Relaxed structures from a DFT study of P on Al's site at the 1/2⟨110⟩ edge dislocation in Al (Fm-3m)

They can include metastable forms and reference structures, such as a clean host or a free molecule. Learned potentials proposed many of the starting structures, and made any amorphous part.

The defect in the dipole's cell (Al743P), relaxed in PBEsol with the first 504 atoms held:
744
Lattice="44.2214 0 0 0.0733 27.8419 2.4589 0 0 9.8355" pbc="T T T"
Al 5.705 1.381 0.748
Al 17.616 1.38 0.744
Al 8.663 1.494 0.717
Al 11.652 1.538 0.703
Al 14.649 1.497 0.713
Al 26.454 0.918 0.82
Al 23.516 1.069 0.798
Al 2.763 1.239 0.775
Al 20.571 1.227 0.774
Al 23.913 7.932 0.781
Al 21.132 8.079 0.795
Al 18.395 8.247 0.841
Al 4.997 8.258 0.827
Al 7.69 8.405 0.917
Al 15.707 8.394 0.939
Al 10.361 8.413 1.019
Al 13.035 8.398 1.031
Al 7.086 3.719 1.524
Al 16.238 3.718 1.517
Al 10.112 3.793 1.476
Al 13.195 3.79 1.47
Al 25.085 3.265 1.61
Al 22.164 3.411 1.589
Al 4.118 3.578 1.564
Al 19.221 3.568 1.561
Al 25.406 10.202 1.598
Al 22.637 10.352 1.61
Al 3.505 10.539 1.625
Al 19.889 10.521 1.634
Al 28.343 17.11 1.567
Al 25.61 17.272 1.602
Al 22.864 17.443 1.628
Al 0.529 17.454 1.637
Al 3.306 17.599 1.646
Al 20.097 17.596 1.641
Al 6.101 17.719 1.649
Al 17.312 17.719 1.646
Al 8.904 17.8 1.65
Al 11.71 17.828 1.65
Al 14.514 17.8 1.649
Al 6.241 10.697 1.658
Al 17.155 10.689 1.668
Al 8.977 10.79 1.696
Al 11.7 10.8 1.716
Al 14.421 10.78 1.704
Al 11.655 6.036 2.095
Al 8.524 6.027 2.199
Al 14.783 6.018 2.173
Al 32.456 19.421 2.204
Al 35.13 19.397 2.23
Al 5.454 5.922 2.335
Al 17.883 5.912 2.322
Al 29.784 19.413 2.287
Al 37.802 19.424 2.337
Al 23.745 5.62 2.411
Al 20.845 5.761 2.386
Al 24.095 12.63 2.425
Al 21.346 12.799 2.448
Al 27.1 19.546 2.389
Al 40.5 19.578 2.42
Al 24.37 19.717 2.442
Al 1.468 26.739 2.443
Al 22.008 26.727 2.445
Al 4.394 26.88 2.424
Al 19.069 26.879 2.423
Al 7.321 27.003 2.404
Al 16.133 27.007 2.401
Al 4.802 12.976 2.467
Al 18.598 12.964 2.473
Al 7.563 13.094 2.491
Al 10.326 13.146 2.512
Al 13.083 13.143 2.515
Al 15.841 13.085 2.497
Al 43.249 19.729 2.456
Al 1.818 19.867 2.466
Al 21.592 19.866 2.459
Al 4.633 19.992 2.464
Al 18.784 19.995 2.46
Al 7.463 20.091 2.46
Al 10.297 20.148 2.455
Al 13.13 20.15 2.454
Al 15.961 20.096 2.456
Al 27.911 26.417 2.5
Al 24.955 26.569 2.469
Al 22.045 1.147 3.245
Al 4.233 1.311 3.221
Al 19.095 1.305 3.219
Al 7.181 1.444 3.191
Al 16.135 1.446 3.186
Al 10.153 1.526 3.166
Al 13.155 1.528 3.164
Al 25.316 7.866 3.239
Al 22.517 8.003 3.244
Al 25.527 14.91 3.235
Al 24.986 0.992 3.268
Al 19.757 8.16 3.271
Al 6.349 8.34 3.325
Al 17.047 8.333 3.343
Al 22.78 15.08 3.26
Al 20.027 15.244 3.281
Al 3.373 15.255 3.282
Al 6.145 15.385 3.292
Al 17.263 15.379 3.293
Al 8.927 15.467 3.3
Al 11.709 15.494 3.305
Al 14.488 15.464 3.302
Al 26.151 21.96 3.344
Al 41.551 21.98 3.324
Al 0.233 22.114 3.297
Al 23.22 22.108 3.301
Al 3.112 22.243 3.283
Al 20.329 22.245 3.282
Al 5.983 22.359 3.272
Al 8.851 22.444 3.263
Al 14.583 22.448 3.261
Al 17.453 22.364 3.269
Al 11.717 22.477 3.258
Al 9.027 8.428 3.433
Al 38.572 21.845 3.403
Al 11.697 8.394 3.499
Al 14.37 8.41 3.452
Al 29.195 21.825 3.464
Al 32.335 21.783 3.596
Al 35.453 21.777 3.557
Al 11.652 3.796 3.923
Al 20.697 3.488 4.035
Al 17.735 3.647 4
Al 5.596 3.651 4.005
Al 8.59 3.769 3.958
Al 14.726 3.768 3.95
Al 29.711 17.058 4.007
Al 26.977 17.185 4.044
Al 23.627 3.337 4.059
Al 24.019 10.274 4.062
Al 21.261 10.434 4.079
Al 4.874 10.62 4.099
Al 18.521 10.609 4.109
Al 15.787 10.747 4.146
Al 7.609 10.757 4.136
Al 24.239 17.359 4.075
Al 43.371 17.377 4.088
Al 1.915 17.529 4.102
Al 21.483 17.522 4.095
Al 4.702 17.663 4.107
Al 18.706 17.662 4.103
Al 7.502 17.765 4.108
Al 10.307 17.821 4.109
Al 13.113 17.821 4.108
Al 15.914 17.766 4.107
Al 39.931 24.183 4.148
Al 24.828 24.307 4.126
Al 42.873 24.327 4.119
Al 1.567 24.467 4.101
Al 21.895 24.46 4.102
Al 4.472 24.598 4.084
Al 18.979 24.6 4.082
Al 7.372 24.71 4.068
Al 16.072 24.715 4.065
Al 10.271 24.779 4.057
Al 13.17 24.782 4.056
Al 10.341 10.801 4.169
Al 13.059 10.794 4.173
Al 30.812 24.04 4.214
Al 33.891 24.019 4.233
Al 27.795 24.149 4.164
Al 36.945 24.056 4.194
Al 10.096 6.039 4.586
Al 13.213 6.032 4.57
Al 6.968 5.985 4.738
Al 16.353 5.978 4.715
Al 31.12 19.407 4.694
Al 33.794 19.418 4.661
Al 36.464 19.389 4.739
Al 19.376 5.836 4.822
Al 3.973 5.853 4.828
Al 28.445 19.463 4.802
Al 39.144 19.496 4.844
Al 11.724 27.094 4.846
Al 25.187 5.554 4.878
Al 22.299 5.689 4.859
Al 25.473 12.552 4.875
Al 22.72 12.714 4.894
Al 3.424 12.899 4.914
Al 19.973 12.884 4.919
Al 6.181 13.042 4.938
Al 17.221 13.032 4.944
Al 25.742 19.634 4.881
Al 41.868 19.656 4.902
Al 0.419 19.799 4.922
Al 22.986 19.793 4.912
Al 3.223 19.931 4.925
Al 20.191 19.933 4.919
Al 6.047 20.046 4.921
Al 17.374 20.05 4.917
Al 8.88 20.126 4.916
Al 14.546 20.129 4.914
Al 11.713 20.156 4.913
Al 26.432 26.49 4.943
Al 23.481 26.648 4.915
Al 44.226 26.667 4.911
Al 2.931 26.811 4.892
Al 20.538 26.804 4.893
Al 5.857 26.946 4.872
Al 17.601 26.947 4.871
Al 8.787 27.05 4.854
Al 14.664 27.054 4.852
Al 8.945 13.128 4.961
Al 14.462 13.121 4.967
Al 11.705 13.151 4.976
Al 29.393 26.355 4.975
Al 8.663 1.494 5.635
Al 11.652 1.538 5.621
Al 14.649 1.497 5.631
Al 26.454 0.919 5.738
Al 23.516 1.069 5.716
Al 2.763 1.239 5.692
Al 20.571 1.227 5.692
Al 5.705 1.381 5.666
Al 17.616 1.38 5.662
Al 23.913 7.932 5.698
Al 21.132 8.079 5.712
Al 4.997 8.258 5.745
Al 26.903 14.833 5.681
Al 24.154 14.994 5.707
Al 1.99 15.178 5.734
Al 21.405 15.164 5.73
Al 4.758 15.325 5.746
Al 18.647 15.317 5.747
Al 1.674 22.179 5.749
Al 21.772 22.178 5.749
Al 4.548 22.304 5.736
Al 18.89 22.308 5.734
Al 7.418 22.407 5.726
Al 16.018 22.412 5.723
Al 10.284 22.468 5.719
Al 13.15 22.47 5.718
Al 18.395 8.247 5.759
Al 7.69 8.405 5.835
Al 7.536 15.433 5.756
Al 15.876 15.428 5.757
Al 10.318 15.488 5.762
Al 13.099 15.486 5.763
Al 27.652 21.885 5.85
Al 40.076 21.911 5.812
Al 24.678 22.036 5.776
Al 43.008 22.048 5.767
Al 10.361 8.413 5.937
Al 13.035 8.397 5.948
Al 15.707 8.394 5.856
Al 37.025 21.797 5.938
Al 30.769 21.792 6.005
Al 33.892 21.778 6.059
Al 7.086 3.719 6.442
Al 16.238 3.718 6.435
Al 10.112 3.792 6.393
Al 13.195 3.789 6.388
Al 25.085 3.265 6.528
Al 22.164 3.411 6.507
Al 4.118 3.578 6.481
Al 19.221 3.568 6.479
Al 25.406 10.202 6.516
Al 22.637 10.352 6.528
Al 3.505 10.539 6.543
Al 28.343 17.11 6.485
Al 25.61 17.272 6.52
Al 22.864 17.443 6.545
Al 20.435 24.532 6.55
Al 5.922 24.658 6.534
Al 17.525 24.662 6.532
Al 8.822 24.752 6.52
Al 11.72 24.79 6.514
Al 14.621 24.756 6.518
Al 19.889 10.521 6.552
Al 6.241 10.697 6.576
Al 17.155 10.689 6.586
Al 8.977 10.79 6.614
Al 11.7 10.8 6.634
Al 14.421 10.78 6.622
Al 0.529 17.454 6.555
Al 3.306 17.599 6.564
Al 20.097 17.596 6.559
Al 6.101 17.719 6.567
Al 17.312 17.719 6.564
Al 8.904 17.8 6.567
Al 11.71 17.828 6.567
Al 14.514 17.8 6.566
Al 29.296 24.082 6.648
Al 38.444 24.113 6.628
Al 26.307 24.227 6.601
Al 41.407 24.255 6.591
Al 0.112 24.398 6.568
Al 23.359 24.385 6.572
Al 3.02 24.534 6.551
Al 32.348 24.023 6.691
Al 35.428 24.026 6.677
Al 11.655 6.036 7.013
Al 8.525 6.027 7.116
Al 14.782 6.018 7.09
Al 32.456 19.421 7.122
Al 35.13 19.397 7.148
Al 17.883 5.912 7.24
Al 29.784 19.413 7.205
Al 23.745 5.62 7.328
Al 20.845 5.761 7.304
Al 5.454 5.922 7.253
Al 24.095 12.63 7.343
Al 37.801 19.424 7.254
Al 27.1 19.546 7.307
Al 40.499 19.578 7.338
Al 4.394 26.88 7.342
Al 19.069 26.879 7.341
Al 7.321 27.003 7.321
Al 16.133 27.007 7.319
Al 10.255 27.081 7.307
Al 13.195 27.084 7.307
Al 21.346 12.799 7.365
Al 4.802 12.976 7.385
Al 18.598 12.964 7.391
Al 7.563 13.094 7.408
Al 10.326 13.146 7.43
Al 13.083 13.143 7.433
Al 15.841 13.085 7.415
Al 24.37 19.717 7.36
Al 43.249 19.729 7.374
Al 1.818 19.867 7.383
Al 21.592 19.866 7.376
Al 4.633 19.992 7.382
Al 18.784 19.995 7.377
Al 7.463 20.091 7.377
Al 10.297 20.148 7.373
Al 13.13 20.15 7.372
Al 15.961 20.096 7.374
Al 27.911 26.417 7.418
Al 24.955 26.569 7.387
Al 1.468 26.739 7.361
Al 22.008 26.727 7.363
Al 4.233 1.311 8.139
Al 19.095 1.305 8.136
Al 7.181 1.444 8.108
Al 16.135 1.446 8.104
Al 10.153 1.526 8.083
Al 13.154 1.528 8.081
Al 24.986 0.992 8.185
Al 22.045 1.147 8.163
Al 25.316 7.866 8.156
Al 22.518 8.003 8.161
Al 19.757 8.159 8.188
Al 6.349 8.34 8.242
Al 25.527 14.91 8.153
Al 22.78 15.08 8.178
Al 20.027 15.244 8.198
Al 3.373 15.255 8.199
Al 6.145 15.385 8.21
Al 17.263 15.379 8.211
Al 8.927 15.467 8.218
Al 11.709 15.494 8.223
Al 14.488 15.464 8.22
Al 41.551 21.98 8.242
Al 0.233 22.114 8.215
Al 23.22 22.108 8.219
Al 3.112 22.243 8.201
Al 20.329 22.245 8.2
Al 5.983 22.359 8.19
Al 8.851 22.444 8.18
Al 14.583 22.448 8.178
Al 17.453 22.364 8.187
Al 11.717 22.477 8.176
Al 17.047 8.334 8.26
Al 38.571 21.845 8.321
Al 26.151 21.96 8.262
Al 9.026 8.428 8.35
Al 11.697 8.394 8.416
Al 14.37 8.41 8.369
Al 29.195 21.825 8.382
Al 32.335 21.783 8.514
Al 35.454 21.777 8.475
Al 11.652 3.796 8.841
Al 17.735 3.647 8.917
Al 5.597 3.651 8.922
Al 8.59 3.769 8.875
Al 14.726 3.768 8.867
Al 29.711 17.058 8.924
Al 23.627 3.337 8.976
Al 20.697 3.488 8.953
Al 24.019 10.274 8.979
Al 21.261 10.434 8.996
Al 4.874 10.62 9.017
Al 18.522 10.609 9.026
Al 26.977 17.185 8.961
Al 24.239 17.359 8.993
Al 43.371 17.377 9.005
Al 1.915 17.529 9.019
Al 21.483 17.522 9.012
Al 4.702 17.663 9.024
Al 18.706 17.662 9.021
Al 7.502 17.765 9.025
Al 10.307 17.821 9.026
Al 13.113 17.821 9.025
Al 15.914 17.766 9.024
Al 24.828 24.307 9.044
Al 42.874 24.327 9.037
Al 1.567 24.467 9.018
Al 21.895 24.46 9.019
Al 4.472 24.598 9.001
Al 18.979 24.6 8.999
Al 7.372 24.71 8.985
Al 16.072 24.715 8.983
Al 10.271 24.779 8.975
Al 13.17 24.782 8.974
Al 15.787 10.747 9.063
Al 7.609 10.757 9.053
Al 10.341 10.801 9.086
Al 13.059 10.794 9.09
Al 30.812 24.04 9.132
Al 27.795 24.149 9.081
Al 36.945 24.057 9.111
Al 39.931 24.182 9.066
Al 33.891 24.019 9.151
Al 10.095 6.039 9.503
Al 13.213 6.032 9.488
Al 16.352 5.978 9.631
Al 31.12 19.407 9.612
Al 33.794 19.418 9.578
Al 19.376 5.836 9.739
Al 3.973 5.853 9.745
Al 6.968 5.985 9.654
Al 36.464 19.389 9.656
Al 28.445 19.463 9.719
Al 25.187 5.554 9.795
Al 22.299 5.689 9.777
Al 25.473 12.552 9.792
Al 22.72 12.714 9.812
Al 3.424 12.899 9.832
Al 19.973 12.884 9.837
Al 39.145 19.496 9.761
Al 25.742 19.634 9.798
Al 41.868 19.656 9.819
Al 0.419 19.799 9.839
Al 22.986 19.793 9.829
Al 3.223 19.932 9.842
Al 20.191 19.933 9.836
Al 6.047 20.046 9.838
Al 17.374 20.05 9.834
Al 8.88 20.126 9.833
Al 14.546 20.129 9.831
Al 11.713 20.156 9.83
Al 23.481 26.648 9.833
Al 44.226 26.667 9.828
Al 2.931 26.811 9.81
Al 20.538 26.804 9.81
Al 5.857 26.946 9.79
Al 17.601 26.948 9.788
Al 8.787 27.05 9.771
Al 11.724 27.094 9.764
Al 14.664 27.054 9.77
Al 6.181 13.042 9.855
Al 17.221 13.032 9.861
Al 8.945 13.128 9.878
Al 14.462 13.122 9.884
Al 11.705 13.151 9.893
Al 29.393 26.355 9.893
Al 26.432 26.49 9.86
Al 26.903 14.833 10.599
Al 24.154 14.994 10.624
Al 21.405 15.164 10.648
Al 7.418 22.407 10.643
Al 16.018 22.412 10.64
Al 10.284 22.468 10.636
Al 13.15 22.47 10.635
Al 1.99 15.178 10.651
Al 4.758 15.325 10.664
Al 18.647 15.317 10.664
Al 7.536 15.433 10.673
Al 15.876 15.428 10.674
Al 10.318 15.488 10.68
Al 13.099 15.486 10.681
Al 40.076 21.911 10.729
Al 24.677 22.036 10.693
Al 43.008 22.048 10.684
Al 1.674 22.179 10.666
Al 21.772 22.178 10.667
Al 4.548 22.304 10.654
Al 18.89 22.308 10.651
Al 27.652 21.885 10.767
Al 30.769 21.792 10.922
Al 37.025 21.797 10.855
Al 33.892 21.778 10.976
Al 17.525 24.662 11.449
Al 8.822 24.751 11.437
Al 11.72 24.79 11.431
Al 14.621 24.756 11.435
Al 38.444 24.113 11.545
Al 26.307 24.227 11.519
Al 41.407 24.255 11.508
Al 0.112 24.398 11.485
Al 23.359 24.385 11.489
Al 3.02 24.534 11.468
Al 20.435 24.532 11.468
Al 5.922 24.658 11.452
Al 32.348 24.023 11.608
Al 35.428 24.026 11.594
Al 29.296 24.082 11.565
Al 10.255 27.081 12.225
Al 13.195 27.084 12.224
Al 35.271 0.742 0.847
Al 29.391 0.795 0.841
Al 38.2 0.827 0.832
Al 41.125 0.955 0.815
Al 44.053 1.094 0.795
Al 29.553 7.711 0.786
Al 32.386 7.661 0.787
Al 35.226 7.675 0.798
Al 38.039 7.737 0.789
Al 26.725 7.806 0.781
Al 40.872 7.836 0.773
Al 43.685 7.965 0.775
Al 2.252 8.105 0.786
Al 32.333 0.728 0.852
Al 31.077 17.029 1.533
Al 33.797 17.012 1.524
Al 36.521 17.031 1.547
Al 33.804 3.032 1.645
Al 27.996 3.14 1.628
Al 30.901 3.053 1.641
Al 36.697 3.076 1.638
Al 39.589 3.18 1.624
Al 42.495 3.299 1.605
Al 1.185 3.436 1.588
Al 30.999 10.006 1.593
Al 33.809 9.981 1.592
Al 36.604 10.015 1.6
Al 28.196 10.084 1.593
Al 39.394 10.103 1.593
Al 42.193 10.231 1.595
Al 0.75 10.38 1.604
Al 39.256 17.135 1.586
Al 41.995 17.296 1.618
Al 32.367 5.344 2.44
Al 29.501 5.395 2.437
Al 35.237 5.362 2.444
Al 38.083 5.441 2.438
Al 26.626 5.493 2.426
Al 40.963 5.529 2.418
Al 43.837 5.653 2.408
Al 2.511 5.785 2.388
Al 32.409 12.321 2.394
Al 35.188 12.333 2.395
Al 29.629 12.376 2.399
Al 37.967 12.399 2.402
Al 26.856 12.482 2.409
Al 40.742 12.504 2.412
Al 43.51 12.657 2.425
Al 2.046 12.818 2.444
Al 30.883 26.309 2.529
Al 33.882 26.278 2.535
Al 36.865 26.333 2.517
Al 39.818 26.451 2.487
Al 42.759 26.596 2.463
Al 1.296 1.166 3.244
P 36.604 7.646 3.212
Al 30.975 7.679 3.244
Al 33.813 7.66 3.247
Al 28.138 7.753 3.241
Al 39.441 7.785 3.234
Al 42.271 7.899 3.232
Al 0.861 8.033 3.237
Al 31.041 14.684 3.188
Al 33.798 14.661 3.182
Al 36.556 14.702 3.198
Al 28.281 14.767 3.21
Al 39.319 14.786 3.223
Al 42.075 14.934 3.246
Al 33.803 0.725 3.312
Al 30.862 0.753 3.307
Al 36.737 0.772 3.303
Al 27.924 0.852 3.29
Al 39.662 0.889 3.284
Al 42.589 1.024 3.263
Al 3.63 8.179 3.26
Al 0.61 15.098 3.266
Al 2.649 3.506 4.035
Al 29.596 10.038 4.05
Al 35.217 9.975 4.037
Al 37.998 10.05 4.041
Al 32.438 17.019 3.983
Al 35.156 17.016 3.992
Al 37.89 17.072 4.027
Al 32.354 3.033 4.102
Al 35.252 3.043 4.101
Al 29.449 3.09 4.095
Al 38.142 3.122 4.088
Al 26.542 3.199 4.078
Al 41.041 3.237 4.071
Al 43.95 3.367 4.056
Al 32.399 9.988 4.05
Al 26.799 10.138 4.054
Al 40.804 10.167 4.052
Al 43.585 10.303 4.056
Al 2.13 10.457 4.072
Al 40.624 17.217 4.062
Al 33.807 5.345 4.896
Al 28.063 5.438 4.89
Al 30.936 5.363 4.897
Al 36.662 5.389 4.889
Al 39.517 5.478 4.88
Al 42.397 5.59 4.871
Al 1.061 5.718 4.857
Al 31.019 12.343 4.854
Al 33.802 12.31 4.851
Al 28.241 12.422 4.863
Al 36.578 12.358 4.857
Al 39.353 12.437 4.864
Al 42.126 12.578 4.876
Al 0.667 12.736 4.893
Al 41.29 26.523 4.933
Al 32.38 26.283 4.994
Al 35.378 26.294 4.989
Al 38.344 26.385 4.962
Al 32.42 14.666 5.641
Al 35.176 14.67 5.648
Al 41.126 0.954 5.732
Al 44.053 1.095 5.712
Al 29.552 7.71 5.701
Al 32.383 7.664 5.704
Al 35.222 7.668 5.688
Al 38.034 7.734 5.673
Al 26.725 7.806 5.699
Al 40.871 7.84 5.691
Al 43.684 7.964 5.69
Al 2.253 8.104 5.704
Al 29.661 14.719 5.657
Al 37.938 14.73 5.671
Al 40.698 14.858 5.693
Al 43.454 15.017 5.716
Al 32.332 0.728 5.77
Al 35.271 0.743 5.768
Al 29.392 0.795 5.759
Al 38.199 0.83 5.753
Al 31.077 17.029 6.45
Al 33.797 17.015 6.442
Al 27.996 3.14 6.547
Al 39.592 3.175 6.537
Al 42.493 3.301 6.519
Al 1.186 3.436 6.505
Al 30.992 10.01 6.512
Al 33.798 9.985 6.507
Al 36.603 10.017 6.489
Al 28.195 10.083 6.511
Al 39.405 10.109 6.508
Al 42.2 10.236 6.514
Al 0.75 10.379 6.521
Al 36.521 17.029 6.467
Al 39.256 17.137 6.504
Al 41.994 17.296 6.536
Al 33.803 3.029 6.561
Al 30.902 3.053 6.557
Al 36.697 3.08 6.552
Al 26.627 5.493 7.344
Al 40.961 5.529 7.334
Al 43.839 5.652 7.324
Al 2.509 5.785 7.306
Al 32.409 12.325 7.311
Al 35.188 12.329 7.313
Al 29.629 12.377 7.318
Al 37.966 12.393 7.32
Al 26.856 12.481 7.327
Al 40.742 12.507 7.329
Al 43.509 12.657 7.343
Al 32.369 5.343 7.357
Al 29.499 5.394 7.354
Al 35.233 5.353 7.362
Al 38.094 5.422 7.352
Al 2.046 12.818 7.361
Al 30.881 26.309 7.447
Al 36.865 26.334 7.438
Al 39.818 26.453 7.407
Al 42.761 26.595 7.38
Al 33.883 26.279 7.454
Al 39.453 7.782 8.149
Al 42.279 7.899 8.149
Al 31.041 14.685 8.107
Al 33.798 14.662 8.101
Al 36.557 14.695 8.117
Al 28.281 14.769 8.128
Al 39.319 14.788 8.14
Al 33.803 0.724 8.228
Al 30.861 0.753 8.225
Al 36.735 0.776 8.219
Al 27.923 0.852 8.208
Al 39.663 0.888 8.199
Al 42.59 1.024 8.18
Al 1.297 1.166 8.161
Al 30.969 7.681 8.163
Al 33.805 7.66 8.162
Al 36.631 7.698 8.158
Al 28.138 7.753 8.159
Al 0.861 8.033 8.154
Al 3.63 8.179 8.179
Al 42.076 14.935 8.164
Al 0.611 15.098 8.184
Al 32.438 17.018 8.9
Al 35.156 17.014 8.909
Al 37.889 17.071 8.943
Al 32.352 3.031 9.02
Al 35.25 3.044 9.019
Al 29.449 3.088 9.012
Al 38.143 3.121 9.005
Al 26.543 3.199 8.997
Al 41.044 3.234 8.989
Al 43.95 3.366 8.972
Al 2.648 3.506 8.954
Al 29.595 10.039 8.969
Al 32.4 9.988 8.97
Al 35.204 9.998 8.962
Al 26.8 10.138 8.972
Al 38.001 10.062 8.96
Al 40.799 10.166 8.97
Al 43.586 10.304 8.974
Al 2.129 10.457 8.989
Al 40.623 17.214 8.98
Al 33.799 5.343 9.82
Al 28.064 5.439 9.809
Al 30.931 5.359 9.814
Al 36.663 5.384 9.825
Al 39.53 5.473 9.803
Al 42.404 5.587 9.786
Al 1.061 5.718 9.776
Al 31.02 12.34 9.774
Al 33.798 12.319 9.771
Al 36.577 12.348 9.778
Al 28.242 12.422 9.78
Al 39.355 12.443 9.785
Al 42.126 12.577 9.795
Al 0.667 12.737 9.81
Al 32.38 26.284 9.913
Al 35.378 26.296 9.907
Al 38.344 26.387 9.88
Al 41.29 26.523 9.851
Al 29.661 14.719 10.575
Al 32.42 14.667 10.558
Al 35.176 14.668 10.564
Al 37.937 14.73 10.586
Al 40.698 14.857 10.61
Al 43.453 15.016 10.633
